Relaxed crystal structures

CsBr2F (P4mm), relaxed in r2SCAN+rVV10:
{"group": "P4mm", "cell": {"a": 4.197, "c": 7.303}, "sites": [["Cs", "1b", 0.5, 0.5, 0], ["F", "1a", 0, 0, 0.0101], ["Br", "1a", 0, 0, 0.3385], ["Br", "1a", 0, 0, 0.6628]]}

CsPbF3 (R3m), relaxed in r2SCAN+rVV10:
{"group": "R3m", "cell": {"a": 6.529, "c": 10.496}, "sites": [["Cs", "3a", 0, 0, 0.535], ["Pb", "3a", 0, 0, -0.0981], ["F", "9b", 0.154, 0.308, 0.0181]]}

Cs2AuF (R-3m), relaxed in r2SCAN+rVV10:
{"group": "R-3m", "cell": {"a": 4.439, "c": 23.868}, "sites": [["F", "3a", 0, 0, 0], ["Au", "3b", 0, 0, 0.5], ["Cs", "6c", 0, 0, 0.2667]]}

CsIBrF (P4mm), relaxed in r2SCAN+rVV10:
{"group": "P4mm", "cell": {"a": 4.242, "c": 7.759}, "sites": [["Cs", "1b", 0.5, 0.5, 0], ["F", "1a", 0, 0, 0.0722], ["I", "1a", 0, 0, 0.363], ["Br", "1a", 0, 0, 0.6979]]}

CsBrClF (P4mm), relaxed in r2SCAN+rVV10:
{"group": "P4mm", "cell": {"a": 4.136, "c": 7.225}, "sites": [["Cs", "1b", 0.5, 0.5, 0], ["F", "1a", 0, 0, 0.0779], ["Br", "1a", 0, 0, 0.3756], ["Cl", "1a", 0, 0, 0.6899]]}

CsBrClF (Cm), relaxed in r2SCAN+rVV10:
{"group": "Cm", "cell": {"a": 5.87, "b": 5.797, "c": 7.238, "beta": 99.46}, "sites": [["Cs", "2a", 0, 0, 0], ["Br", "2a", 0.4958, 0, 0.3851], ["Cl", "2a", 0.4529, 0, 0.6923], ["F", "2a", 0.5263, 0, 0.0951]]}

CsBr2F (P4/nmm), relaxed in r2SCAN+rVV10:
{"group": "P4/nmm", "origin": 2, "cell": {"a": 5.934, "c": 7.306}, "sites": [["Cs", "2a", 0.75, 0.25, 0], ["F", "2c", 0.25, 0.25, 0.0132], ["Br", "2c", 0.25, 0.25, 0.3394], ["Br", "2c", 0.25, 0.25, 0.6637]]}

Cs2HgI2F2 (I4/mmm), relaxed in r2SCAN+rVV10:
{"group": "I4/mmm", "cell": {"a": 5.105, "c": 16.919}, "sites": [["Hg", "2a", 0, 0, 0], ["F", "4c", 0, 0.5, 0], ["I", "4e", 0, 0, 0.1632], ["Cs", "4e", 0, 0, 0.3942]]}

Cs2PbI2F2 (I4/mmm), relaxed in r2SCAN+rVV10:
{"group": "I4/mmm", "cell": {"a": 5.024, "c": 18.383}, "sites": [["Pb", "2a", 0, 0, 0], ["F", "4c", 0, 0.5, 0], ["I", "4e", 0, 0, 0.1754], ["Cs", "4e", 0, 0, 0.3875]]}
